Relaxed surfaces of NdNiSb2 (P4/nmm)

Miller indices refer to the conventional cell with roughly a = 4.4 Å, c = 9.8 Å. A slab's termination, or an adsorbate's site, needn't be the most stable one. Unless it was free, the lattice is the bulk crystal's, which may come from another functional.

A (001) slab (4 Nd, 4 Ni and 8 Sb atoms), relaxed in r2SCAN with the first 7 atoms held:
16
Lattice="4.3843 0 0 0 4.3843 0 0 0 32.6329" pbc="T T F"
Nd 3.288 3.288 12.52
Sb 3.288 1.096 15.051
Sb 1.096 3.288 15.051
Nd 1.096 1.096 17.582
Sb 3.288 3.288 18.697
Ni 3.288 1.096 19.962
Ni 1.096 3.288 19.962
Nd 1.096 1.096 8.155
Sb 3.288 3.288 8.759
Ni 3.288 1.096 10.123
Ni 1.096 3.288 10.123
Sb 1.096 1.096 11.487
Sb 1.096 1.096 21.237
Nd 3.288 3.288 22.326
Sb 3.288 1.096 24.905
Sb 1.096 3.288 24.905

A (001) slab (8 Nd, 8 Ni and 16 Sb atoms), relaxed in r2SCAN:
32
Lattice="4.3843 0 0 0 8.7685 0 0 0 35.1641" pbc="T T F"
Sb 3.288 3.618 7.627
Sb 1.096 5.421 7.934
Nd 1.096 3.277 10.393
Nd 1.096 7.502 10.531
Sb 3.288 0.958 11.257
Sb 3.288 5.346 11.459
Ni 1.096 1.164 12.584
Ni 3.288 3.062 12.656
Ni 1.096 5.565 12.724
Ni 3.288 7.567 12.661
Sb 1.096 3.313 13.925
Sb 1.096 7.741 13.962
Nd 3.288 1.102 15.023
Nd 3.288 5.482 15.034
Sb 1.096 1.096 17.576
Sb 3.288 3.288 17.588
Sb 1.096 5.476 17.588
Sb 3.288 7.676 17.576
Nd 1.096 3.282 20.141
Nd 1.096 7.671 20.13
Sb 3.288 1.072 21.239
Sb 3.288 5.411 21.202
Ni 3.288 7.588 22.44
Ni 1.096 1.322 22.508
Ni 1.096 5.585 22.503
Ni 3.288 3.221 22.58
Sb 1.096 7.807 23.706
Sb 1.096 3.426 23.907
Nd 3.288 5.651 24.633
Nd 3.288 1.107 24.771
Sb 3.288 7.732 27.23
Sb 1.096 0.766 27.537

A (101) slab (6 Nd, 6 Ni and 12 Sb atoms), relaxed in r2SCAN:
24
Lattice="4.3843 0 0 0 10.7561 0 0 0 26.5595" pbc="T T F"
Sb 1.096 7.765 7.623
Sb 1.096 3.006 8.226
Ni 3.288 8.372 8.583
Nd 3.288 5.596 9.279
Nd 1.096 10.637 9.342
Sb 3.288 2.363 10.072
Ni 1.096 7.726 10.181
Sb 3.288 8.823 10.984
Sb 1.096 5.633 11.659
Sb 1.096 1.307 12.332
Ni 3.288 6.704 12.39
Nd 3.288 3.728 13.196
Nd 1.096 8.849 13.363
Sb 3.288 0.514 14.227
Ni 1.096 5.873 14.169
Sb 3.288 6.944 14.901
Sb 1.096 3.754 15.575
Ni 3.288 4.851 16.378
Sb 1.096 10.214 16.488
Nd 3.288 1.94 17.217
Nd 1.096 6.981 17.281
Ni 1.096 4.205 17.976
Sb 3.288 9.571 18.333
Sb 3.288 4.812 18.936

A (102) slab (8 Nd, 8 Ni and 16 Sb atoms), relaxed in r2SCAN:
32
Lattice="4.3843 0 0 0 13.1666 0 0 0 28.6511" pbc="T T F"
Sb 1.096 5.899 7.709
Sb 3.288 0.153 8.622
Nd 3.288 3.553 8.829
Ni 3.288 6.337 8.84
Sb 1.096 11.81 9.779
Nd 1.096 8.235 10.08
Ni 1.096 5.222 10.198
Sb 1.096 2.766 10.989
Sb 3.288 6.088 11.274
Sb 3.288 10.226 11.807
Nd 3.288 0.455 11.871
Ni 3.288 3.629 11.987
Sb 1.096 8.879 13.303
Ni 1.096 2.318 13.45
Nd 1.096 5.423 13.506
Sb 1.096 13.044 14.211
Sb 3.288 3.097 14.44
Nd 3.288 10.719 15.145
Ni 3.288 0.657 15.201
Sb 3.288 7.262 15.348
Ni 1.096 12.513 16.664
Nd 1.096 2.52 16.78
Sb 1.096 5.915 16.844
Sb 1.096 10.054 17.377
Sb 3.288 0.209 17.663
Ni 3.288 10.92 18.453
Nd 3.288 7.907 18.571
Sb 3.288 4.332 18.872
Ni 1.096 9.804 19.811
Nd 1.096 12.589 19.822
Sb 1.096 2.822 20.029
Sb 3.288 10.243 20.942

A (201) slab (10 Nd, 10 Ni and 20 Sb atoms), relaxed in r2SCAN:
40
Lattice="4.3843 0 0 0 20.1274 0 0 0 26.7683" pbc="T T F"
Sb 1.096 8.333 7.539
Ni 3.288 9.152 8.372
Nd 1.096 11.492 8.659
Sb 3.288 13.969 8.946
Sb 1.096 3.949 9.059
Nd 3.288 6.555 9.608
Sb 1.096 18.135 9.712
Ni 1.096 8.883 10.029
Sb 3.288 10.089 10.632
Ni 3.288 18.909 10.586
Nd 1.096 1.149 10.853
Sb 1.096 13.635 11.043
Sb 3.288 3.639 11.077
Nd 3.288 16.146 11.488
Sb 1.096 7.155 11.941
Ni 1.096 18.558 12.221
Ni 3.288 8.334 12.467
Nd 1.096 10.764 12.908
Sb 3.288 19.78 12.856
Sb 3.288 13.243 13.317
Sb 1.096 3.064 13.451
Nd 3.288 5.543 13.861
Sb 1.096 16.655 13.913
Ni 1.096 7.973 14.302
Ni 3.288 17.877 14.547
Sb 3.288 9.152 14.828
Nd 1.096 0.161 15.28
Sb 3.288 2.672 15.726
Sb 1.096 12.668 15.691
Nd 3.288 15.158 15.915
Sb 1.096 6.219 16.137
Ni 1.096 17.526 16.182
Ni 3.288 7.424 16.739
Sb 3.288 18.3 17.056
Nd 1.096 9.752 17.16
Sb 3.288 12.359 17.709
Sb 1.096 2.339 17.822
Nd 3.288 4.815 18.109
Ni 1.096 7.155 18.397
Sb 3.288 7.975 19.23
